Relaxed structures from a DFT study of Si3Ge (P-4m2) with Ga on 3.12% of the Ge sites (3.8×10²⁰ cm⁻³); ordered alloy, periodic array of neutral dopants, at the undoped r2SCAN lattice

They can include metastable forms, forms that only their symmetry keeps from distorting, and reference structures, such as a clean host or a free molecule. Many lattices were held, and may come from another functional.

A doped cell (1 Ga, 31 Ge and 96 Si atoms), relaxed in r2SCAN on the undoped crystal's lattice:
128
Lattice="7.7711 7.7711 10.9852 7.7711 -7.7711 -10.9852 -7.7711 7.7711 -10.9852" pbc="T T T"
Si 1.941 0 -17.89
Ge 0 0 -16.484
Ge 3.88 0 -16.48
Si 3.887 -1.943 -15.076
Si 0 1.942 -15.078
Si 3.887 1.943 -15.076
Si 1.943 -1.944 -13.732
Si -1.943 1.944 -13.732
Si 1.943 1.944 -13.732
Si 5.836 -3.893 -12.388
Si 1.944 0 -12.388
Si 5.831 0 -12.388
Si -1.946 3.886 -12.386
Si 1.946 3.886 -12.386
Si 5.836 3.893 -12.388
Ge 3.892 -3.892 -10.985
Ge 7.771 -3.893 -10.97
Ge 0 0 -10.985
Ge 3.888 0 -10.984
Ge 7.771 0 -10.982
Ge -3.892 3.892 -10.985
Ge 0 3.888 -10.986
Ge 3.892 3.892 -10.985
Ge 7.771 3.893 -10.97
Si 7.771 -5.845 -9.588
Si 3.886 -1.946 -9.585
Si 7.771 -1.942 -9.586
Si 0 1.944 -9.583
Si 3.886 1.946 -9.585
Si 7.771 1.942 -9.586
Si -3.893 5.836 -9.583
Si 0 5.831 -9.582
Si 3.893 5.836 -9.583
Si 7.771 5.845 -9.588
Si 5.841 -5.82 -8.242
Si 9.701 -5.82 -8.242
Si 1.944 -1.943 -8.238
Si 5.829 -1.943 -8.239
Si -1.944 1.943 -8.238
Si 1.944 1.943 -8.238
Si 5.829 1.943 -8.239
Si -1.946 5.828 -8.241
Si 1.946 5.828 -8.241
Si 5.841 5.82 -8.241
Si 9.701 5.82 -8.242
Si 5.823 -3.887 -6.895
Si 9.719 -3.887 -6.895
Si 1.942 0 -6.893
Si 5.826 0 -6.895
Si 9.716 0 -6.895
Si -1.943 3.887 -6.894
Si 1.943 3.887 -6.894
Si 5.823 3.887 -6.895
Si 9.719 3.887 -6.895
Si -1.945 7.771 -6.895
Si 1.945 7.771 -6.895
Si 5.83 7.771 -6.904
Ge 3.887 -3.884 -5.493
Ge 7.771 -3.886 -5.498
Ge 11.655 -3.884 -5.493
Ge 0 0 -5.487
Ge 3.886 0 -5.487
Ge 7.771 0 -5.493
Ge 11.657 0 -5.487
Ge 0 3.88 -5.491
Ge 3.887 3.884 -5.493
Ge 7.771 3.886 -5.498
Ge 11.655 3.884 -5.493
Ge 0 7.771 -5.493
Ge 3.891 7.771 -5.495
Si 3.884 -1.948 -4.09
Si 7.771 -1.945 -4.091
Si 11.658 -1.948 -4.09
Si 0 1.941 -4.081
Si 3.884 1.948 -4.09
Si 7.771 1.945 -4.091
Si 11.658 1.948 -4.09
Si 0 5.826 -4.09
Si 3.884 5.828 -4.091
Si 7.771 5.829 -4.093
Si 0 9.716 -4.09
Si 3.884 9.715 -4.091
Si 1.951 -1.93 -2.744
Si 5.828 -1.942 -2.746
Si 9.714 -1.942 -2.746
Si 13.592 -1.93 -2.744
Si 1.951 1.93 -2.744
Si 5.828 1.942 -2.746
Si 9.714 1.942 -2.746
Si 13.592 1.93 -2.744
Si -1.943 5.825 -2.744
Si 1.943 5.825 -2.744
Si 5.828 5.827 -2.747
Si -1.943 9.717 -2.744
Si 1.943 9.717 -2.744
Si 1.926 0 -1.397
Si 5.829 0 -1.4
Si 9.713 0 -1.4
Si 13.616 0 -1.397
Si 1.935 3.878 -1.402
Si 5.825 3.885 -1.401
Si 9.717 3.885 -1.401
Si 1.94 7.771 -1.403
Si 5.827 7.771 -1.402
Si 1.935 11.664 -1.402
Ga 0 0 0
Ge 3.878 0 -0.016
Ge 7.771 0 -0.003
Ge 11.664 0 -0.016
Ge 3.879 3.879 0
Ge 7.771 3.884 -0.001
Ge 3.884 7.771 0.001
Si 3.878 1.935 1.402
Si 7.771 1.94 1.403
Si 11.664 1.935 1.402
Si 3.885 5.825 1.401
Si 7.771 5.827 1.402
Si 3.885 9.717 1.401
Si 5.825 1.943 2.744
Si 9.717 1.943 2.744
Si 1.942 5.828 2.746
Si 5.827 5.828 2.747
Si 1.942 9.714 2.746
Si 5.828 3.884 4.091
Si 9.715 3.884 4.091
Si 5.829 7.771 4.093
Ge 7.771 3.891 5.495
Si 7.771 5.83 6.904
